Relaxed surfaces of MoW3C4 (Imm2)

Miller indices refer to the conventional cell with roughly a = 2.9 Å, b = 11.3 Å, c = 5.0 Å. A slab's termination, or an adsorbate's site, needn't be the most stable one. Unless it was free, the lattice is the bulk crystal's, which may come from another functional.

A (001) slab (12 C, 3 Mo and 9 W atoms), relaxed in RPBE with the first 12 atoms held:
24
Lattice="2.9321 0 0 0 11.4064 0 0 0 20.6734" pbc="T T F"
C 0 1.425 6.336
C 0 4.277 6.348
C 0 7.13 6.348
C 0 9.981 6.336
W 1.466 2.854 6.946
Mo 1.466 5.703 6.943
W 1.466 8.552 6.946
W 1.466 0 6.952
C 1.466 1.425 8.659
C 1.466 4.278 8.67
C 1.466 7.129 8.67
C 1.466 9.982 8.659
Mo 0 0 9.498
W 0 2.849 9.503
W 0 5.703 9.508
W 0 8.557 9.503
C 0 1.423 11.216
C 0 4.274 11.2
C 0 7.132 11.2
C 0 9.984 11.216
W 1.466 0 11.969
W 1.466 2.853 11.975
Mo 1.466 5.703 11.974
W 1.466 8.554 11.975

A (001) slab with N added as an adsorbate (24 C, 6 Mo, 1 N and 18 W atoms), relaxed in RPBE with the first 24 atoms held:
49
Lattice="5.8642 0 0 0 11.4064 0 0 0 20.6734" pbc="T T F"
C 0 1.425 6.336
C 2.932 1.425 6.336
C 0 4.277 6.348
C 2.932 4.277 6.348
C 0 7.13 6.348
C 2.932 7.13 6.348
C 0 9.981 6.336
C 2.932 9.981 6.336
W 1.466 2.854 6.946
W 4.398 2.854 6.946
Mo 1.466 5.703 6.943
Mo 4.398 5.703 6.943
W 1.466 8.552 6.946
W 4.398 8.552 6.946
W 1.466 0 6.952
W 4.398 0 6.952
C 1.466 1.425 8.659
C 4.398 1.425 8.659
C 1.466 4.278 8.67
C 4.398 4.278 8.67
C 1.466 7.129 8.67
C 4.398 7.129 8.67
C 1.466 9.982 8.659
C 4.398 9.982 8.659
Mo 0.006 0.005 9.495
Mo 2.926 0.005 9.495
W 0.002 2.848 9.508
W 2.93 2.848 9.508
W 0.002 5.704 9.513
W 2.93 5.704 9.513
W 0.005 8.553 9.499
W 2.927 8.553 9.499
C 0.003 9.985 11.144
C 2.929 9.985 11.144
C 0.006 4.277 11.191
C 2.926 4.277 11.191
C 2.934 7.122 11.236
C 5.862 7.122 11.236
C 0 1.433 11.263
C 2.932 1.433 11.263
W 4.398 8.583 11.92
W 4.398 11.38 11.918
W 1.466 2.86 11.98
W 4.398 2.865 11.973
Mo 1.466 5.704 11.987
Mo 4.398 5.696 11.979
W 1.466 8.593 12.086
W 1.466 11.365 12.087
N 1.466 9.982 13.441

A (001) slab with N added as an adsorbate (24 C, 6 Mo, 1 N and 18 W atoms), relaxed in RPBE with the first 24 atoms held:
49
Lattice="5.8642 0 0 0 11.4064 0 0 0 20.6734" pbc="T T F"
C 0 1.425 6.336
C 2.932 1.425 6.336
C 0 4.277 6.348
C 2.932 4.277 6.348
C 0 7.13 6.348
C 2.932 7.13 6.348
C 0 9.981 6.336
C 2.932 9.981 6.336
W 1.466 2.854 6.946
W 4.398 2.854 6.946
Mo 1.466 5.703 6.943
Mo 4.398 5.703 6.943
W 1.466 8.552 6.946
W 4.398 8.552 6.946
W 1.466 0 6.952
W 4.398 0 6.952
C 1.466 1.425 8.659
C 4.398 1.425 8.659
C 1.466 4.278 8.67
C 4.398 4.278 8.67
C 1.466 7.129 8.67
C 4.398 7.129 8.67
C 1.466 9.982 8.659
C 4.398 9.982 8.659
Mo 0.002 0 9.504
Mo 2.93 0 9.504
W 0.004 2.844 9.498
W 2.929 2.844 9.498
W 0.004 5.707 9.504
W 2.928 5.707 9.504
W 0.001 8.557 9.507
W 2.931 8.557 9.507
C 2.941 4.281 11.14
C 5.855 4.281 11.14
C 2.937 7.133 11.235
C 5.859 7.133 11.235
C 0.004 9.985 11.2
C 2.928 9.985 11.2
C 0 1.41 11.26
C 2.932 1.41 11.26
W 4.398 2.866 11.908
Mo 4.398 5.675 11.963
W 1.466 8.556 11.97
W 4.398 8.563 11.973
W 1.466 11.399 11.987
W 4.398 11.395 11.977
W 1.466 2.907 12.092
Mo 1.466 5.675 12.063
N 1.466 4.28 13.427
